Relaxed structures from a DFT study of an O vacancy near the interface of amorphous HfO2 on amorphous InGaZn4O7

They can include metastable forms and reference structures, such as a clean host or a free molecule. Learned potentials proposed many of the starting structures, and made any amorphous part.

A reaction's end (Ga11H2Hf40In11O156Zn44, charge +2), relaxed in r2SCAN:
264
Lattice="11 0 0 0 11 0 0 0 26.5684" pbc="T T T"
O 4.37 8.599 0.169
O 10.955 7.092 0.547
O 2.935 6.458 0.677
In 1.474 2.47 0.851
O 6.764 8.944 0.911
O 9.715 9.471 0.874
Zn 0.174 10.741 1.035
Zn 7.293 7.069 1.058
O 6.147 5.512 1.337
Zn 5.859 1.779 1.434
Zn 2.822 8.343 1.434
O 1.279 4.431 1.499
In 7.982 10.497 1.545
O 5.137 10.956 1.554
O 1.818 9.918 1.658
O 10.846 1.539 2.01
Zn 4.391 5.981 1.97
Zn 10.165 7.912 2.137
Zn 3.305 0.031 2.207
O 7.758 1.413 2.306
O 2.576 1.833 2.545
Zn 5.51 9.12 2.459
O 5.37 3.202 2.644
O 8.883 4.09 2.649
Ga 9.277 2.323 2.695
Zn 6.901 4.325 2.697
O 8.427 7.197 2.733
O 4.232 7.771 2.895
Zn 1.474 5.142 3.221
O 3.418 5.382 3.645
O 7.06 9.927 3.57
Zn 0.926 1.824 3.728
O 0.117 6.473 3.667
In 3.697 3.171 3.792
O 10.192 9.14 3.953
In 9.06 5.668 4.07
O 3.991 10.572 4.069
Zn 8.131 8.523 4.27
Zn 5.812 0.214 4.363
O 9.91 1.838 4.46
O 1.684 3.447 4.608
O 7.135 4.822 4.642
Ga 3.633 7.04 4.588
O 2.178 8.33 4.641
Zn 10.085 10.897 4.725
Ga 0.382 7.941 4.758
O 5.013 2.009 5.061
O 1.22 0.24 5.196
Ga 2.742 10.005 5.205
Zn 6.305 3.345 5.462
O 8.27 7.176 5.635
O 5.039 7.345 5.742
O 10.036 4.916 5.842
Zn 9.376 3.085 5.89
Zn 1 4.788 5.903
Zn 6.538 6.114 6.075
O 2.37 6.082 6.309
O 6.136 10.805 6.368
O 9.303 10.704 6.48
O 0.089 7.827 6.572
Ga 1.209 1.326 6.674
Zn 5.432 8.959 6.733
Zn 4.745 1.231 6.787
O 7.734 2.428 6.753
O 5.36 4.511 6.88
O 3.337 9.479 6.925
Ga 7.75 0.523 7.03
O 0.254 2.888 6.984
In 9.438 6.535 7.308
O 2.871 1.144 7.391
Zn 3.756 5.37 7.468
Zn 1.996 7.706 7.519
Zn 10.307 9.414 7.479
H 0.277 0.588 7.881
H 10.825 2.771 7.865
O 7.643 5.528 7.97
In 6.597 3.664 8.415
O 6.37 8.342 8.356
O 5.261 2.001 8.495
Ga 2.728 10.483 8.466
O 1.184 9.38 8.586
O 10.675 5.596 8.745
O 7.663 0.286 8.829
O 9.389 8.322 8.828
O 2.737 4.188 8.903
O 3.426 6.994 8.86
Zn 0.873 4.189 9.112
Zn 3.421 2.398 9.235
Ga 0.377 0.983 9.548
Zn 4.676 8.366 9.475
In 6.782 6.497 9.607
O 4.198 10.243 9.616
Zn 5.73 0.586 9.724
O 10.821 2.689 9.711
O 2.151 0.821 9.847
In 7.697 9.361 9.85
O 5.393 4.937 10.012
O 10.127 10.978 10.338
O 7.402 3.166 10.396
In 10.959 9.025 10.38
Zn 8.227 1.376 10.48
In 3.392 5.588 10.485
Ga 10.247 6.061 10.462
O 8.433 6.193 10.913
O 6.084 8.031 10.877
O 4.175 2.099 11.046
O 0.607 7.17 10.988
O 6.91 0.004 11.165
Zn 5.631 3.401 11.393
O 8.993 8.941 11.518
In 3.362 0 11.576
Zn 8.441 4.328 11.635
O 10.459 4.612 11.64
Zn 10.76 2.699 11.785
O 1.587 9.807 11.836
O 2.321 4.608 12.021
O 3.745 6.947 12.096
Zn 2.088 7.983 12.185
O 9.103 1.66 12.288
Zn 9.42 10.703 12.278
Zn 2.785 2.685 12.386
Zn 8.325 7.473 12.601
Ga 5.195 7.986 12.635
O 4.737 9.774 12.606
O 1.037 1.837 12.904
Zn 6.388 10.82 13.018
Zn 0.547 5.473 13.071
O 5.148 4.058 13.16
O 6.589 7.047 13.426
O 3.704 0.965 13.463
O 8.193 4.136 13.536
Zn 3.471 5.128 13.623
Zn 1.052 10.9 13.704
O 6.553 1.667 13.794
O 1.41 7.117 13.752
Ga 8.288 2.317 13.902
O 9.598 6.671 13.856
O 10.238 9.989 13.868
Zn 6.493 5.113 13.98
O 7.216 9.591 14.275
O 2.95 3.23 14.366
Zn 10.775 8.138 14.356
O 10.921 4.26 14.583
Zn 4.085 10.28 14.633
Hf 4.809 2.265 14.692
O 4.555 8.214 14.698
O 2.193 9.709 14.826
Hf 1.144 2.705 14.978
O 9.354 1.529 15.173
Hf 9.289 5.271 15.34
O 3.111 5.761 15.436
Hf 2.603 7.718 15.414
Hf 8.781 10.325 15.392
O 1.028 0.857 15.566
O 7.282 5.898 15.612
Hf 6.54 7.852 15.553
O 4.773 0.696 16.005
O 5.094 3.781 16.034
O 8.505 8.34 16.113
O 8.203 3.745 16.188
O 0.678 7.91 16.151
O 7.554 0.467 16.534
O 10.301 9.983 16.617
O 1.821 3.329 16.789
Hf 1.349 10.283 16.868
O 5.391 6.586 17.007
O 5.899 9.117 17.013
Hf 3.377 4.655 17.141
O 9.828 6.015 17.113
O 2.941 8.806 17.15
Hf 8.74 2.077 17.226
Hf 6.606 4.716 17.373
Hf 10.149 8.013 17.489
Hf 5.857 0.083 17.668
O 1.953 0.72 18.069
O 10.24 3.512 18.062
Hf 4.484 7.933 18.191
O 10.162 1.022 18.286
O 7.248 2.873 18.319
O 2.975 6.261 18.315
Hf 0.902 2.316 18.515
O 4.888 4.283 18.495
O 0.401 9.366 18.634
O 7.686 5.813 18.723
O 8.78 8.665 18.919
O 7.493 0.296 19.002
O 4.733 9.892 18.963
O 5.096 1.502 19.206
O 2.312 3.822 19.195
Hf 9.562 5.114 19.187
O 0.248 6.809 19.286
Hf 9.351 10.612 19.567
O 5.629 7.42 19.835
Hf 4.183 3.241 20.086
Hf 1.822 5.678 20.091
Hf 7.197 1.991 20.318
Hf 7.659 7.698 20.296
O 8.638 3.635 20.384
Hf 1.078 8.795 20.397
O 0.619 2.006 20.513
O 2.732 7.567 20.634
O 2.389 10.332 20.558
Hf 4.351 10.98 20.554
O 10.933 4.669 20.747
O 8.971 1.12 20.85
O 8.958 6.397 20.94
O 10.863 10.348 21.048
O 5.889 3.418 21.111
O 3.324 1.684 21.172
O 3.56 4.998 21.192
O 8.333 9.514 21.283
O 6.154 0.517 21.434
Hf 9.997 2.739 21.574
Hf 4.678 7.369 21.674
Hf 1.576 0.735 21.834
O 4.69 9.438 21.885
O 10.937 7.973 22.06
O 6.694 7.979 22.165
O 1.39 5.928 22.318
Hf 10.2 5.886 22.471
O 7.842 2.521 22.678
O 5.728 5.876 22.665
Hf 6.564 10.032 22.719
Hf 9.864 9.858 22.837
O 10.833 1.142 22.954
O 1.719 3.242 22.963
Hf 6.529 4.056 22.977
O 1.628 9.706 22.977
Hf 2.942 4.671 23.143
O 10.287 3.928 23.217
O 8.257 5.467 23.445
O 3.553 7.266 23.369
Hf 1.524 7.698 23.457
O 4.608 3.471 23.642
O 8.261 10.865 23.566
O 2.379 0.984 23.768
O 8.821 8.245 23.778
Hf 7.088 7.06 24.089
O 5.695 0.579 24.239
Hf 0.515 2.467 24.492
O 10.953 6.699 24.478
O 6.013 8.87 24.515
Hf 7.745 1.495 24.649
O 10.773 9.652 24.724
Hf 4.047 1.872 24.855
Zn 9.112 4.133 24.906
O 2.454 5.659 24.876
O 7.157 3.557 24.981
Hf 1.828 10.421 24.959
O 9.527 2.075 25.123
O 5.587 6.109 25.282
O 2.142 8.414 25.282
Hf 3.896 7.153 25.476
O 2.369 2.897 25.594
Hf 9.845 8.069 25.62
O 3.632 0.011 25.785
O 10.956 4.09 25.757
O 8.183 6.974 25.903
O 0.816 0.843 26.057
Hf 5.526 10.168 26.056
O 7.245 0.374 26.315
Zn 5.877 4.382 26.259
O 5.067 2.595 26.407
Hf 1.083 5.605 26.411

A reaction's end (Ga11H2Hf40In11O156Zn44, charge +2), relaxed in r2SCAN:
264
Lattice="11 0 0 0 11 0 0 0 26.5684" pbc="T T T"
O 4.377 8.557 0.173
O 10.957 7.088 0.565
O 2.894 6.442 0.7
In 1.532 2.488 0.786
O 6.782 8.931 0.917
O 9.73 9.473 0.894
Zn 0.186 10.75 1.014
Zn 7.355 7.068 1.097
O 6.192 5.515 1.328
Zn 5.949 1.719 1.363
O 1.232 4.427 1.443
Zn 2.828 8.346 1.434
In 7.998 10.478 1.587
O 5.159 10.915 1.584
O 1.822 9.917 1.676
Zn 4.449 5.995 1.932
O 10.901 1.548 1.965
Zn 3.334 0.008 2.213
Zn 10.201 7.941 2.174
O 7.848 1.382 2.364
O 2.651 1.857 2.449
Zn 5.539 9.074 2.494
O 5.484 3.165 2.551
O 8.94 4.088 2.647
Ga 9.352 2.325 2.736
Zn 6.973 4.322 2.677
O 8.472 7.208 2.767
Zn 1.591 5.487 2.918
O 4.238 7.732 2.904
Zn 1.031 1.689 3.611
O 3.423 5.307 3.555
O 0.173 6.539 3.639
O 7.063 9.879 3.589
In 3.849 3.119 3.72
O 10.256 9.163 3.993
In 9.11 5.652 4.085
O 3.98 10.61 4.11
Zn 8.214 8.558 4.337
Zn 5.837 0.182 4.375
O 10.071 1.881 4.471
O 7.146 4.888 4.605
Ga 3.663 6.955 4.607
O 2.235 8.307 4.661
Ga 0.431 7.964 4.796
Zn 10.207 10.944 4.78
O 2.04 3.052 4.866
O 5.186 2.013 5.024
O 1.271 0.254 5.211
Ga 2.735 10.004 5.237
Zn 6.483 3.347 5.462
O 8.388 7.171 5.66
O 5.077 7.347 5.735
Zn 1.107 4.65 5.845
O 10.152 4.904 5.8
Zn 9.638 3.005 6.089
O 2.513 5.968 6.109
Zn 6.591 6.126 6.1
Ga 1.677 1.806 6.231
O 9.155 10.556 6.344
O 6.087 10.774 6.393
O 7.83 2.409 6.744
O 0.252 7.874 6.652
Zn 4.857 1.328 6.786
Zn 5.41 8.931 6.799
O 5.426 4.471 6.865
Ga 7.72 0.492 7.006
O 0.477 2.928 7.002
O 3.178 9.424 6.999
O 2.99 1.179 7.314
In 9.528 6.514 7.318
Zn 2.186 7.592 7.291
Zn 10.292 9.466 7.434
Zn 3.8 5.279 7.465
H 9.967 0.945 7.761
O 7.674 5.552 7.946
H 9.937 1.577 8.16
In 6.664 3.68 8.426
O 6.298 8.321 8.41
Ga 2.711 10.64 8.419
O 5.302 2.047 8.533
O 0.81 10.261 8.563
Zn 0.728 3.868 8.739
O 10.711 5.508 8.704
O 3.421 6.964 8.711
O 7.628 0.267 8.808
O 9.393 8.373 8.804
O 2.681 4.212 8.868
Zn 3.478 2.504 9.284
In 6.812 6.516 9.602
Zn 4.593 8.325 9.642
O 4.162 10.246 9.595
Zn 5.742 0.586 9.717
Ga 0.441 0.869 9.659
O 2.256 0.981 9.861
O 10.857 2.571 9.859
In 7.666 9.386 9.866
O 5.383 4.986 10.016
O 7.45 3.193 10.406
In 3.309 5.616 10.408
Ga 10.365 5.994 10.419
In 10.807 9.077 10.375
O 10.031 0.05 10.465
Zn 8.298 1.392 10.485
O 0.652 7.259 10.804
O 8.521 6.174 10.855
O 6.247 8.072 10.922
O 4.215 2.192 11.099
O 6.929 0.067 11.176
Zn 5.665 3.479 11.396
O 3.765 7.387 11.534
In 3.39 0.06 11.557
Zn 8.517 4.34 11.642
O 8.972 8.954 11.554
O 10.543 4.644 11.688
Zn 10.779 2.693 11.813
O 1.537 9.935 11.79
O 2.458 4.743 12.134
Zn 2.042 8.085 12.06
O 9.099 1.703 12.367
Zn 2.804 2.736 12.405
Zn 9.372 10.729 12.352
Zn 8.306 7.424 12.532
Ga 5.199 8.04 12.589
O 4.778 9.844 12.608
O 1.07 1.883 12.958
Zn 6.431 10.863 13.031
Zn 0.646 5.466 13.097
O 5.179 4.056 13.21
O 6.566 7.048 13.399
O 3.724 0.996 13.469
O 8.22 4.169 13.545
O 1.454 7.179 13.641
Zn 1.057 10.93 13.687
Zn 3.525 5.017 13.801
O 9.581 6.696 13.847
O 6.579 1.677 13.875
O 10.242 10.011 13.911
Ga 8.302 2.351 13.953
Zn 6.521 5.135 13.977
Zn 10.769 8.145 14.307
O 7.22 9.61 14.31
O 2.946 3.205 14.42
O 10.955 4.299 14.605
O 4.539 8.167 14.596
Zn 4.088 10.297 14.59
Hf 4.819 2.254 14.728
O 2.201 9.743 14.807
Hf 1.122 2.699 15.012
O 9.383 1.564 15.225
Hf 9.291 5.288 15.312
Hf 2.598 7.737 15.343
Hf 8.803 10.314 15.445
O 3.051 5.773 15.501
Hf 6.56 7.872 15.522
O 1.012 0.853 15.601
O 7.282 5.922 15.612
O 4.766 0.68 16.02
O 5.06 3.792 16.07
O 0.667 7.89 16.084
O 8.508 8.344 16.137
O 8.186 3.763 16.183
O 7.574 0.463 16.577
O 10.316 9.968 16.692
O 1.82 3.32 16.822
Hf 1.371 10.263 16.866
O 5.376 6.574 16.997
O 5.882 9.11 16.989
O 9.809 5.999 17.098
O 2.967 8.773 17.087
Hf 8.752 2.102 17.231
Hf 3.354 4.666 17.208
Hf 6.598 4.729 17.367
Hf 10.199 7.97 17.506
Hf 5.849 0.07 17.671
O 1.949 0.689 18.094
O 10.237 3.502 18.066
Hf 4.482 7.92 18.172
O 10.139 1.011 18.319
O 7.241 2.869 18.321
O 2.98 6.275 18.409
Hf 0.895 2.288 18.518
O 4.892 4.298 18.525
O 0.559 9.228 18.61
O 7.682 5.828 18.729
O 7.446 0.256 19.045
O 8.836 8.637 18.951
O 4.708 9.884 18.959
O 5.098 1.498 19.213
O 2.304 3.822 19.207
Hf 9.564 5.114 19.181
O 0.189 6.686 19.24
Hf 9.298 10.61 19.588
O 5.607 7.416 19.843
Hf 4.182 3.24 20.098
Hf 1.783 5.651 20.139
Hf 7.18 1.99 20.317
Hf 7.651 7.671 20.287
O 8.624 3.62 20.395
Hf 1.101 8.832 20.447
O 0.593 1.996 20.51
O 2.397 10.349 20.614
Hf 4.362 10.978 20.564
O 10.903 4.648 20.781
O 2.665 7.526 20.775
O 8.941 1.114 20.874
O 8.928 6.369 20.961
O 10.832 10.335 21.032
O 5.888 3.415 21.122
O 3.33 1.689 21.162
O 3.518 4.927 21.258
O 8.308 9.505 21.299
O 6.145 0.522 21.464
Hf 9.978 2.735 21.576
Hf 4.68 7.342 21.697
Hf 1.577 0.781 21.854
O 4.713 9.418 21.873
O 10.938 7.909 22.052
O 6.702 7.945 22.174
O 1.368 5.833 22.374
Hf 10.161 5.873 22.497
O 7.829 2.508 22.714
O 5.727 5.857 22.68
Hf 6.589 10 22.702
O 1.633 3.067 22.873
Hf 9.895 9.834 22.86
O 10.815 1.081 22.984
Hf 6.5 4.034 22.997
O 1.523 9.66 22.972
O 10.255 3.897 23.24
Hf 2.849 4.507 23.163
O 3.592 7.332 23.41
Hf 1.553 7.641 23.432
O 8.246 5.442 23.476
O 4.582 3.415 23.624
O 8.271 10.829 23.596
O 2.48 0.871 23.732
O 8.856 8.2 23.775
Hf 7.091 7.048 24.107
O 5.703 0.561 24.266
Hf 0.431 2.432 24.504
O 10.971 6.682 24.509
O 6.058 8.87 24.526
Hf 7.726 1.466 24.65
Hf 4.065 1.804 24.848
O 2.462 5.636 24.848
O 10.744 9.676 24.776
Zn 9.065 4.121 24.927
Hf 1.824 10.382 24.944
O 7.125 3.526 25.006
O 9.497 2.047 25.173
O 5.584 6.087 25.291
O 2.117 8.38 25.281
O 2.337 2.912 25.467
Hf 3.891 7.116 25.479
Hf 9.852 8.068 25.642
O 10.916 4.085 25.742
O 3.63 10.97 25.819
O 8.191 6.971 25.916
O 0.844 0.845 26.03
Hf 5.532 10.134 26.083
Zn 5.858 4.354 26.288
Hf 1.041 5.615 26.338
O 7.204 0.418 26.382
O 5.006 2.585 26.416

A reaction's end (Ga11H2Hf40In11O156Zn44, charge +2), relaxed in r2SCAN:
264
Lattice="11 0 0 0 11 0 0 0 26.5684" pbc="T T T"
O 4.378 8.573 0.205
O 10.938 7.123 0.592
In 1.513 2.482 0.835
O 2.858 6.472 0.84
O 9.722 9.532 0.829
O 6.794 8.937 0.956
Zn 0.214 10.757 1.035
Zn 7.401 7.082 1.129
O 6.251 5.515 1.34
Zn 5.923 1.774 1.405
O 1.164 4.426 1.435
Zn 2.881 8.402 1.524
In 7.992 10.519 1.575
O 5.185 10.956 1.555
O 1.873 9.984 1.696
O 10.905 1.541 1.994
Zn 4.551 6.038 2.004
Zn 10.159 8.049 2.127
Zn 3.378 0.087 2.242
O 7.838 1.421 2.366
O 2.654 1.924 2.539
O 5.462 3.215 2.593
Zn 5.567 9.135 2.55
O 8.973 4.088 2.674
Zn 7.004 4.317 2.708
Zn 1.786 5.618 2.709
Ga 9.363 2.325 2.773
O 8.554 7.183 2.801
O 4.297 7.759 2.943
O 3.496 5.346 3.627
O 7.135 9.903 3.606
Zn 1.029 1.749 3.659
In 3.858 3.176 3.823
O 0.391 6.3 3.889
O 10.344 9.125 3.896
In 9.185 5.615 4.138
O 4.116 10.602 4.072
Zn 5.953 0.222 4.428
Zn 8.271 8.574 4.383
O 10.107 1.866 4.497
O 7.211 4.843 4.64
O 2.281 8.381 4.585
Ga 3.698 7.02 4.68
Ga 0.506 7.95 4.753
Zn 10.3 10.909 4.781
O 2.004 3.174 4.996
O 5.212 2.011 5.065
O 1.366 0.29 5.177
Ga 2.834 10.044 5.195
Zn 6.536 3.316 5.497
Zn 1.132 5.006 5.525
O 8.411 7.131 5.646
O 5.189 7.39 5.708
O 10.213 4.834 5.905
Zn 6.615 6.11 6.087
Zn 9.714 2.954 6.174
O 2.573 6.159 6.176
O 9.146 10.435 6.23
Ga 1.7 1.835 6.261
O 6.236 10.817 6.471
O 0.188 7.855 6.558
Zn 5.47 8.989 6.741
Zn 4.911 1.257 6.821
O 7.89 2.401 6.804
O 5.411 4.481 6.85
O 3.407 9.508 6.91
Ga 7.892 0.494 7.064
O 3.033 1.182 7.322
O 0.36 2.517 7.282
In 9.519 6.577 7.347
Zn 10.403 9.489 7.428
Zn 3.783 5.301 7.477
Zn 2.087 7.721 7.505
H 10.975 0.172 7.805
O 7.655 5.573 7.982
In 6.638 3.699 8.414
O 6.358 8.368 8.387
Ga 2.689 10.537 8.409
O 5.358 2.022 8.543
O 1.335 9.247 8.621
Zn 0.653 3.96 8.66
O 10.716 5.612 8.743
O 2.623 4.197 8.806
O 3.462 6.973 8.826
O 9.439 8.398 8.774
O 8.177 0.284 8.879
Ga 0.271 1.187 9.023
Zn 3.335 2.421 9.143
Zn 4.633 8.397 9.485
In 6.751 6.489 9.637
O 2.006 0.893 9.658
O 4.101 10.265 9.651
H 9.505 10.99 9.657
O 10.649 2.691 9.806
In 7.64 9.365 9.814
Zn 5.46 0.736 9.949
O 5.295 4.97 9.975
In 0.01 8.97 10.292
O 10.302 10.996 10.275
In 3.231 5.581 10.422
Zn 8.059 1.509 10.515
O 7.332 3.285 10.454
Ga 10.311 5.951 10.479
O 8.465 6.214 10.894
O 6.053 8.038 10.887
O 4.12 2.085 10.969
O 0.627 7.127 10.998
O 6.821 0.027 11.07
Zn 5.518 3.506 11.357
O 8.977 8.989 11.456
In 3.199 10.982 11.555
Zn 10.782 2.625 11.714
Zn 8.44 4.378 11.691
O 10.431 4.587 11.735
O 1.5 9.783 11.853
O 2.308 4.582 12.033
O 3.703 6.922 12.078
Zn 2.058 7.967 12.196
Zn 9.438 10.699 12.24
O 9.049 1.611 12.258
Zn 2.744 2.671 12.393
Zn 8.309 7.499 12.558
Ga 5.142 7.979 12.622
O 4.658 9.774 12.583
O 0.993 1.829 12.956
Zn 6.327 10.807 12.962
Zn 0.538 5.456 13.104
O 5.114 4.058 13.166
O 3.666 0.993 13.405
O 6.559 7.049 13.408
O 8.165 4.121 13.577
Zn 3.448 5.15 13.61
O 6.512 1.647 13.758
O 1.376 7.115 13.772
Zn 0.989 10.918 13.752
Ga 8.25 2.29 13.865
O 9.538 6.691 13.867
O 10.197 9.986 13.861
Zn 6.467 5.116 13.978
O 7.172 9.597 14.235
Zn 10.739 8.139 14.348
O 2.925 3.236 14.382
O 10.91 4.289 14.644
Zn 4.048 10.292 14.6
Hf 4.78 2.271 14.675
O 4.512 8.211 14.683
O 2.162 9.732 14.843
Hf 1.119 2.721 14.995
O 9.306 1.528 15.158
Hf 9.26 5.285 15.351
O 3.089 5.772 15.441
Hf 2.569 7.728 15.423
Hf 8.726 10.337 15.365
Hf 6.496 7.849 15.53
O 0.977 0.878 15.609
O 7.246 5.902 15.615
O 4.737 0.691 15.977
O 5.083 3.775 16.03
O 8.452 8.356 16.103
O 8.193 3.768 16.227
O 0.639 7.94 16.156
O 7.511 0.477 16.521
O 10.244 10.004 16.601
O 1.82 3.332 16.81
Hf 1.303 10.287 16.881
O 5.359 6.578 17.009
O 5.856 9.117 16.988
Hf 3.367 4.661 17.141
O 9.799 6.037 17.135
Hf 8.718 2.073 17.219
O 2.901 8.792 17.173
Hf 6.586 4.708 17.378
Hf 10.082 8.043 17.465
Hf 5.826 0.081 17.654
O 1.935 0.709 18.084
O 10.232 3.516 18.063
Hf 4.463 7.925 18.195
O 10.137 1.029 18.289
O 7.223 2.852 18.32
O 2.966 6.251 18.345
Hf 0.89 2.313 18.517
O 4.869 4.264 18.499
O 0.317 9.394 18.636
O 7.658 5.798 18.741
O 8.732 8.649 18.921
O 7.476 0.275 18.989
O 4.733 9.875 18.965
O 5.075 1.483 19.206
O 2.297 3.809 19.223
Hf 9.538 5.102 19.19
O 0.281 6.851 19.343
Hf 9.34 10.596 19.556
O 5.598 7.405 19.854
Hf 4.165 3.222 20.092
Hf 1.819 5.664 20.119
Hf 7.179 1.965 20.308
Hf 7.631 7.68 20.308
O 8.627 3.614 20.374
Hf 1.039 8.75 20.377
O 0.606 1.987 20.515
O 2.372 10.297 20.534
Hf 4.333 10.953 20.555
O 10.922 4.67 20.745
O 2.708 7.55 20.695
O 8.953 1.093 20.85
O 8.949 6.385 20.941
O 5.881 3.4 21.107
O 10.851 10.319 21.051
O 3.308 1.656 21.169
O 3.556 4.985 21.219
O 8.316 9.494 21.288
O 6.138 0.497 21.433
Hf 9.982 2.715 21.566
Hf 4.659 7.351 21.7
Hf 1.567 0.696 21.819
O 4.671 9.421 21.905
O 10.925 7.961 22.078
O 6.678 7.963 22.185
O 1.378 5.908 22.365
Hf 10.192 5.87 22.469
O 7.84 2.505 22.681
O 5.718 5.861 22.694
Hf 6.546 10.02 22.731
Hf 9.839 9.844 22.829
O 10.83 1.119 22.946
O 1.719 3.244 22.973
Hf 6.522 4.038 22.97
O 1.671 9.69 22.972
O 10.273 3.909 23.195
Hf 2.946 4.662 23.174
O 3.548 7.225 23.418
O 8.255 5.464 23.451
Hf 1.525 7.708 23.453
O 4.61 3.447 23.635
O 8.248 10.848 23.578
O 2.382 0.969 23.756
O 8.816 8.232 23.791
Hf 7.076 7.048 24.117
O 5.7 0.56 24.244
Hf 0.513 2.438 24.476
O 10.965 6.692 24.522
O 6.031 8.864 24.539
Hf 7.739 1.484 24.652
O 10.794 9.632 24.692
Hf 4.057 1.85 24.85
Zn 9.093 4.11 24.879
O 7.149 3.548 24.977
O 2.484 5.605 24.964
Hf 1.844 10.411 24.953
O 9.526 2.049 25.111
O 5.563 6.108 25.316
O 2.14 8.393 25.297
Hf 3.86 7.122 25.537
O 2.372 2.873 25.572
Hf 9.839 8.088 25.626
O 10.924 4.083 25.706
O 3.647 10.985 25.784
O 8.189 6.977 25.919
O 0.831 0.833 26.038
Hf 5.537 10.147 26.088
O 7.234 0.4 26.348
Zn 5.892 4.377 26.278
Hf 0.99 5.615 26.344
O 5.065 2.593 26.399
